Relaxed structures from a DFT study of cleavage through a sheet of Sc on Cu sites in the (111) plane of Cu (Fm-3m); 4.52 Sc per nm² or 1 per 4 primitive cells of the plane, neutral cell, cut between atomic planes 2.06 Å apart

They can include metastable forms, forms that only their symmetry keeps from distorting, and reference structures, such as a clean host or a free molecule. Many lattices were held, and may come from another functional. Learned potentials proposed many of the starting structures, and made any amorphous part.

A slab (27 Cu and 1 Sc atoms), relaxed in r2SCAN with the first 4 atoms held:
28
Lattice="5.0534 0 0 2.5267 4.3764 0 0 0 24.9" pbc="T T F"
Cu 1.263 0.729 12.439
Cu 3.79 0.729 12.439
Cu 2.527 2.917 12.439
Cu 5.054 2.917 12.439
Cu 1.263 0.729 6.294
Cu 3.79 0.729 6.293
Cu 2.527 2.917 6.293
Cu 5.054 2.917 6.293
Cu 2.527 1.458 8.336
Cu 5.053 1.458 8.336
Cu 3.79 3.646 8.336
Cu 6.317 3.646 8.336
Cu 1.263 2.188 10.386
Cu 3.79 2.187 10.387
Cu 2.526 4.375 10.386
Cu 5.054 4.375 10.386
Cu 2.525 1.457 14.494
Cu 5.055 1.457 14.494
Cu 3.79 3.648 14.494
Cu 6.317 3.646 14.516
Cu 3.79 2.187 16.519
Cu 0.021 0.011 16.569
Cu 2.506 0.011 16.569
Cu 1.263 2.163 16.569
Cu 3.79 0.739 18.559
Cu 2.536 2.912 18.559
Cu 5.044 2.912 18.559
Sc 1.263 0.729 19.299

A periodic cell of the crystal with a sheet of the guest (Cu27Sc), relaxed in r2SCAN with its height free:
{"group": "R-3m", "cell": {"a": 5.053, "c": 44.02}, "sites": [["Cu", "6c", 0, 0, 0.143], ["Cu", "6c", 0, 0, 0.2859], ["Cu", "6c", 0, 0, 0.4307], ["Cu", "9e", 0, 0.5, 0], ["Cu", "18h", 0.0012, 0.5006, 0.8567], ["Cu", "18h", 0.0018, 0.5009, 0.4294], ["Cu", "18h", 0.0057, 0.5028, 0.2834], ["Sc", "3a", 0, 0, 0]]}
